Relaxed structures: amorphous Si66B19Zr15 oxide

A learned potential made each cell by melting and quenching, and DFT then relaxed it at 0 K.

A cell of the glass, with its volume free (B6O65Si23Zr5), relaxed in r2SCAN+rVV10:
99
Lattice="11.1621 0 0 0 11.1621 0 0 0 11.1621" pbc="T T T"
O 4.317 4.249 0.241
O 10.983 5.209 0.374
Si 9.181 9.218 0.39
O 3.501 11.117 0.77
O 1.451 3.207 0.893
O 4.89 6.632 0.861
O 8.029 10.033 1.078
O 9.614 7.832 1.207
O 4.999 1.99 1.333
Si 0.276 4.122 1.508
O 7.717 1.488 1.576
Si 8.504 6.635 1.612
Si 4.479 0.549 1.94
Zr 7.888 3.484 1.878
O 6.322 4.702 1.991
Si 7.419 0.01 2.079
O 10.269 3.089 2.107
O 7.099 7.235 2.132
Si 5.796 6.218 2.167
O 5.827 10.849 2.178
O 9.003 5.338 2.327
O 0.875 4.934 2.775
O 10.743 10.228 3.006
O 3.784 0.719 3.411
O 1.562 8.925 3.5
B 0.86 10.103 3.497
O 8.175 10.888 3.49
O 5.063 6.3 3.609
Si 9.898 2.848 3.763
O 8.334 3.118 3.813
Si 9.691 10.987 4.022
O 1.409 0.02 4.139
B 0.757 4.594 4.091
O 10.204 1.344 4.216
Si 2.722 0.79 4.649
O 10.873 3.854 4.572
B 1.711 8.376 4.755
O 4.249 4.027 4.858
O 1.776 4.918 4.941
O 2.308 2.325 4.962
Si 5.093 5.407 4.963
O 2.967 8.229 5.303
O 6.601 5.052 5.438
O 9.812 10.165 5.387
Si 2.785 3.768 5.513
O 0.613 8.071 5.49
O 3.127 0.182 6.125
O 4.4 6.231 6.161
B 6.965 4.347 6.545
Si 3.362 7.354 6.607
O 8.26 4.001 6.742
O 10.008 5.929 6.734
B 9.545 10.126 6.718
O 2.712 3.9 7.126
Zr 11.115 7.471 7.235
O 9.085 0.146 7.281
O 2.042 6.743 7.34
O 4.595 1.869 7.433
O 9.772 8.975 7.395
Si 3.927 0.403 7.533
O 6.036 3.983 7.511
Si 9.538 4.589 7.511
O 5.148 10.513 7.574
O 10.604 3.396 7.723
O 4.13 8.172 7.766
O 6.966 8.651 7.85
O 7.176 1.702 8.028
Si 5.829 2.537 8.222
Si 5.377 9.048 8.191
Si 8.34 0.76 8.579
Zr 2.081 5.009 8.622
O 0.262 10.888 8.656
Zr 0.053 1.756 8.834
O 0.238 5.819 8.849
O 3.122 0.277 8.941
O 8.847 5.234 9.003
O 0.127 8.215 9.431
Si 7.345 9.191 9.371
O 9.413 1.591 9.473
O 7.731 10.746 9.484
O 1.336 3.309 9.64
O 3.512 5.904 9.68
O 5.512 2.558 9.812
O 5.745 9.068 9.818
O 6.156 5.522 9.915
Si 0.39 9.792 9.856
Si 7.668 5.007 10.196
O 8.54 8.456 10.191
Zr 10.286 6.521 10.294
O 1.857 9.925 10.506
Si 2.603 0.243 10.551
O 1.145 1.204 10.65
O 3.144 2.082 10.697
Si 4.72 5.659 10.726
B 1.738 2.572 10.841
O 7.875 3.643 10.95
Si 4.583 2.717 11.122
O 10.449 10.043 11.055
O 8.32 6.18 11.159

A cell of the glass, with its volume free (B6O63Si22Zr5), relaxed in r2SCAN+rVV10:
96
Lattice="11.0536 0 0 0 11.0536 0 0 0 11.0536" pbc="T T T"
Zr 2.562 3.589 0.173
O 5.785 2.187 0.251
Si 6.918 3.332 0.282
O 11.014 9.611 0.539
O 1.764 5.676 0.629
O 8.819 8.185 0.553
Si 0.834 10.975 0.593
O 8.327 2.746 0.794
O 6.438 10.461 0.769
B 7.742 10.72 0.847
Zr 4.854 0.569 0.892
B 8.829 6.838 0.951
O 10.986 1.115 1.173
Si 2.412 7.082 1.174
O 6.407 4.422 1.37
O 10.276 6.421 1.397
O 3.062 2.09 1.522
O 3.932 6.968 1.702
O 2.09 10.981 1.656
O 7.886 6.524 1.928
O 8.285 0.163 2.048
Zr 9.604 2.087 2.096
B 2.391 1.135 2.296
O 1.401 7.641 2.315
Si 6.875 5.443 2.529
B 4.24 6.128 2.747
Si 11.032 7.015 2.75
O 10.499 3.711 2.781
O 4.491 0.115 2.85
O 5.537 6.077 3.174
O 3.223 5.402 3.307
O 10.018 8.084 3.363
O 1.941 1.432 3.54
Si 8.147 0.168 3.719
O 7.604 4.611 3.728
O 0.266 5.896 3.912
O 9.108 1.433 3.956
B 9.92 9.269 3.997
O 6.665 0.399 4.236
Si 10.825 4.362 4.201
O 8.674 9.785 4.223
Si 5.159 10.845 4.276
O 11.037 9.953 4.384
O 5.223 9.266 4.656
O 1.119 3.643 4.807
Si 1.665 2.101 4.978
O 9.633 4.268 5.288
Si 8.092 4.812 5.261
Zr 2.863 5.526 5.292
O 4.391 0.575 5.465
O 3.617 7.322 5.497
O 8.182 6.387 5.641
O 0.612 1.139 5.736
O 4.537 4.685 5.733
O 2.987 2.41 5.849
Si 0.462 10.575 5.797
Si 4.814 8.325 5.92
B 4.194 1.778 6.067
O 1.917 9.918 6.062
O 7.078 4.097 6.307
O 6.041 7.5 6.581
O 5.151 2.399 6.814
Si 5.523 3.989 6.796
O 1.468 5.615 6.781
Si 7.583 7.18 6.921
O 10.491 10.144 6.977
O 4.304 9.334 7.085
O 10.75 7.505 7.206
O 8.377 8.57 7.171
Si 2.843 9.91 7.384
Si 9.898 8.808 7.675
Si 0.394 6.173 7.814
O 2.841 0.363 7.971
O 5.234 4.743 8.196
O 7.824 6.221 8.22
O 2.166 8.93 8.487
O 10.479 5.171 8.622
O 3.781 6.85 8.955
O 1.171 6.674 9.251
O 9.959 8.916 9.282
Si 2.48 7.677 9.421
Si 2.718 0.793 9.531
Si 4.765 5.65 9.459
O 2.817 2.391 9.69
Si 7.513 5.652 9.7
O 7.253 4.05 9.897
O 1.303 0.261 10.14
O 6.097 6.348 10.106
O 3.881 0.023 10.347
O 4.021 4.739 10.549
Zr 10.95 5.378 10.597
O 8.78 5.955 10.734
Si 9.613 9.314 10.807
O 0.565 3.621 10.87
O 8.625 10.6 10.855
O 2.489 8.112 10.97

A cell of the glass, with its volume free (B8O66Si22Zr5), relaxed in r2SCAN+rVV10:
101
Lattice="11.0196 0 0 0 11.0196 0 0 0 11.0196" pbc="T T T"
O 4.92 3.194 0.181
Zr 1.945 5.278 0.179
O 7.152 8.901 0.224
O 1.094 10.713 0.343
O 3.271 1.136 0.491
Si 7.728 7.488 0.795
O 6.568 6.375 0.967
O 9.814 9.751 1.156
Si 2.122 0.392 1.343
O 9.632 2.795 1.287
O 1.313 6.733 1.352
Si 5.452 3.634 1.634
O 7.068 3.683 1.553
O 1.958 3.959 1.679
B 5.478 6.315 1.795
O 4.872 5.1 2.016
O 1.355 1.462 2.297
Si 8.408 3.186 2.279
O 8.334 7.898 2.281
O 2.785 10.296 2.329
O 5.085 7.438 2.466
Si 9.524 8.996 2.556
O 4.893 2.551 2.701
Si 1.591 2.957 2.864
Si 0.803 6.971 2.853
O 10.911 8.3 2.999
O 7.947 1.928 3.18
O 9.063 4.36 3.186
B 10.378 4.537 3.438
O 10.9 5.767 3.399
O 0.233 3.442 3.699
O 9.057 10.054 3.688
O 2.094 7.054 3.823
Si 3.006 10.308 3.929
O 2.66 2.96 4.078
Si 4.265 2.35 4.205
Zr 5.753 7.808 4.279
O 3.651 0.735 4.37
O 6.384 5.895 4.428
O 4.209 9.322 4.462
B 8.028 10.407 4.504
O 6.87 9.649 4.584
Si 7.329 1.921 4.679
O 1.621 9.926 4.686
O 5.756 1.437 4.87
O 4.718 3.691 5.101
O 7.266 3.474 5.154
O 8.062 0.575 5.256
Si 6.063 4.583 5.364
Si 2.41 6.628 5.353
O 4.047 6.66 5.492
O 1.852 5.203 5.779
Zr 5.253 10.643 5.894
Zr 0.96 3.448 5.991
O 10.034 3.855 6.049
O 10.439 8.799 5.972
Si 0.999 9.161 5.988
O 1.568 1.55 6.2
O 1.84 7.814 6.296
O 5.808 8.091 6.428
O 5.854 5.325 6.831
Si 5.021 6.736 6.864
O 3.585 10.939 6.909
B 9.267 4.202 7.126
Si 2.093 0.444 7.247
B 9.804 8.932 7.217
O 1.15 10.139 7.272
O 8.167 3.421 7.483
O 9.274 10.17 7.492
O 6.153 0.043 7.578
O 9.588 5.239 7.941
O 0.961 3.515 8.013
O 9.763 7.931 8.1
O 4.125 6.848 8.176
O 9.421 1.342 8.27
B 9.556 0.004 8.507
O 1.905 1.077 8.735
Si 8.347 2.453 8.747
Si 5.888 0.664 9.038
O 4.522 1.528 9.205
Si 1.36 2.519 9.187
O 7.051 1.735 9.332
Zr 10.098 6.456 9.366
O 1.197 6.567 9.526
Si 3.943 7.418 9.682
O 2.651 8.446 9.774
O 9.949 10.644 9.756
O 8.89 3.392 9.939
B 1.42 7.896 9.862
O 2.63 3.248 10.004
O 5.252 8.259 10.026
O 5.888 10.542 10.167
O 0.253 2.267 10.341
O 0.271 8.504 10.306
Si 3.858 2.236 10.489
B 6.088 9.234 10.473
O 3.655 6.182 10.675
O 10.895 4.786 10.796
O 8.836 6.886 10.832
Si 10.177 3.328 10.881
Si 10.788 9.944 10.909

A cell of the glass, with its volume free (B6O65Si23Zr5), relaxed in r2SCAN+rVV10:
99
Lattice="11.0272 0 0 0 11.0272 0 0 0 11.0272" pbc="T T T"
O 9.211 1.803 0.006
O 6.418 2.542 0.032
O 9.002 6.922 0
O 0.679 8.616 0.038
O 2.536 5.59 0.055
O 0.699 2.632 0.203
O 5.821 10.563 0.155
Zr 2.862 7.504 0.288
O 8.664 9.763 0.254
O 3.019 2.944 0.409
Si 10.175 2.965 0.523
O 4.95 4.726 0.455
Si 5.971 9.024 0.524
O 7.523 4.877 0.734
B 1.873 2.297 0.8
O 4.628 8.171 0.752
Si 6.254 3.881 0.897
B 0.86 9.281 1.287
O 1.882 1.31 1.75
O 2.045 8.823 1.8
O 0.005 10.112 1.853
O 7.738 0.562 2.013
O 9.941 3.292 2.108
O 6.695 9.033 2.063
Zr 9.086 9.917 2.277
O 6.074 3.463 2.454
O 3.043 6.711 2.582
O 9.255 8.003 2.598
O 4.007 1.891 3.042
O 10.487 5.802 3.037
B 5.875 9.559 3.077
B 7.038 0.662 3.185
Si 2.611 1.094 3.195
Si 9.913 4.309 3.341
O 3.84 4.508 3.311
Si 4.824 3.213 3.438
B 3.583 5.831 3.462
O 5.971 10.861 3.472
O 2.774 10.57 3.598
Si 9.952 7.159 3.747
Zr 3.026 8.598 3.694
O 4.946 8.768 3.669
O 8.412 4.469 3.974
O 10.178 1.249 4.202
O 7.541 1.423 4.206
O 1.711 1.833 4.339
O 0.241 8.026 4.334
O 8.733 10.164 4.268
O 10.947 3.769 4.467
O 3.841 6.444 4.701
Si 0.256 2.24 4.844
Si 8.809 0.633 4.85
O 5.452 2.935 4.906
O 8.915 6.789 4.961
Si 7.944 5.474 5.168
O 6.361 5.85 5.167
B 5.225 1.904 5.769
Si 0.726 8.466 5.826
O 2.377 8.59 5.802
O 3.934 1.389 5.898
Si 4.925 6.063 5.893
O 0.18 9.931 6.29
O 8.848 0.817 6.448
O 0.074 2.148 6.456
O 6.167 1.412 6.618
O 8.207 4.773 6.59
O 4.388 4.75 6.69
O 0.279 7.279 6.804
O 4.853 7.322 6.893
Si 3.218 1.493 7.351
Si 9.858 1.646 7.39
O 2.525 2.947 7.442
O 2.171 0.246 7.483
O 2.076 5.539 7.591
Zr 3.743 8.735 7.637
Si 3.208 4.388 7.745
O 5.137 10.093 7.651
Si 0.686 10.641 7.678
O 10.518 4.973 7.795
Si 8.994 4.451 7.946
Si 0.601 6.103 7.869
Si 5.753 0.559 7.97
O 9.123 2.846 8.162
O 10.617 0.574 8.363
O 4.377 1.341 8.485
O 0.998 9.384 8.648
O 7.028 0.565 8.925
O 3.808 4.298 9.22
O 8.203 5.186 9.156
O 9.554 8.6 9.231
O 0.554 6.853 9.307
O 3.271 8.102 9.401
Si 0.102 8.38 9.555
O 6.866 8.228 10.402
Si 8.482 8.365 10.466
Si 8.654 5.365 10.72
Si 3.53 4.352 10.812
O 9.956 4.425 10.844
Zr 7.398 0.856 10.876

A cell of the glass, with its volume free (B6O65Si22Zr6), relaxed in r2SCAN+rVV10:
99
Lattice="11.2212 0 0 0 11.2212 0 0 0 11.2212" pbc="T T T"
B 10.533 10.289 0.124
Si 4.256 3.765 0.155
O 9.316 5.639 0.179
O 4.869 7.725 0.204
O 9.182 10.544 0.236
O 7.517 3.747 0.289
O 6.919 9.307 0.288
Si 6.695 2.386 0.58
O 4.317 5.239 0.781
O 6.826 6.187 0.844
O 5.158 2.762 1.021
Si 8.031 5.122 0.972
Si 5.276 6.486 1.148
O 0.173 10.634 1.133
Si 8.195 9.656 1.183
O 9.078 8.388 1.732
O 7.412 1.748 1.88
O 8.405 4.902 2.532
O 7.78 10.517 2.506
O 9.866 0.993 2.656
O 5.125 6.834 2.706
Si 11.04 11.071 2.654
Si 8.258 0.805 2.873
O 0.09 7.514 3.013
Si 9.918 8.346 3.144
O 1.224 0.242 3.351
O 10.405 9.852 3.498
B 7.788 4.374 3.618
O 1.169 5.262 3.585
O 2.768 7.435 3.576
O 1.387 2.698 3.94
O 6.453 4.452 3.876
Si 1.283 6.849 3.873
Si 4.339 7.358 3.994
O 8.954 7.859 4.33
O 4.928 8.824 4.387
O 7.918 1.148 4.451
O 8.601 3.653 4.493
Si 1.294 1.246 4.612
Si 1.609 4.125 4.644
O 4.564 2.21 4.814
O 3.1 4.386 5.116
Zr 5.07 4.049 5.274
O 4.694 6.42 5.296
O 11.083 1.001 5.356
Si 7.992 2.466 5.388
O 1.118 7.024 5.471
O 2.419 1.033 5.743
Si 5.319 9.593 5.742
O 4.679 11.026 5.751
O 6.948 9.692 5.943
Si 4.025 1.247 5.983
O 0.62 4.067 5.961
O 9.727 5.742 5.996
O 6.716 2.838 6.272
Zr 8.911 7.514 6.257
O 9.206 2.245 6.65
O 9.187 10.873 6.636
Si 10.246 0.845 6.685
Si 10.858 4.976 6.812
O 7.118 6.758 6.809
O 10.634 8.363 6.906
Si 0.784 7.542 6.964
O 4.71 8.788 7.044
Si 7.763 10.347 7.207
O 4.966 4.59 7.31
Zr 5.264 6.835 7.252
O 4.446 1.746 7.479
O 2.054 8.225 7.621
B 9.062 3.184 7.844
O 0.4 6.089 7.771
O 6.975 0.303 7.921
O 11.098 0.941 8.015
O 10.074 4.09 7.975
O 8.165 9.013 8.059
O 2.042 11.164 8.378
Zr 6.221 2.045 8.491
B 1.138 0.913 8.628
O 8.011 3.071 8.593
O 2.566 4.103 8.67
Si 4.055 4.708 8.672
Zr 3.099 9.535 8.727
O 8.921 6.949 8.841
B 7.929 7.857 8.845
O 4.163 6.301 8.89
O 6.668 7.736 9.415
O 1.37 1.908 9.516
O 4.879 9.676 9.699
O 4.889 3.805 9.8
Si 1.714 3.424 9.914
Zr 10.478 5.896 9.87
O 0.44 4.326 10.214
B 0.79 8.66 10.343
O 2.096 9.018 10.3
O 11 9.621 10.267
O 6.526 1.568 10.418
O 0.398 7.362 10.401
Si 5.815 8.665 10.516
O 2.719 3.338 11.2
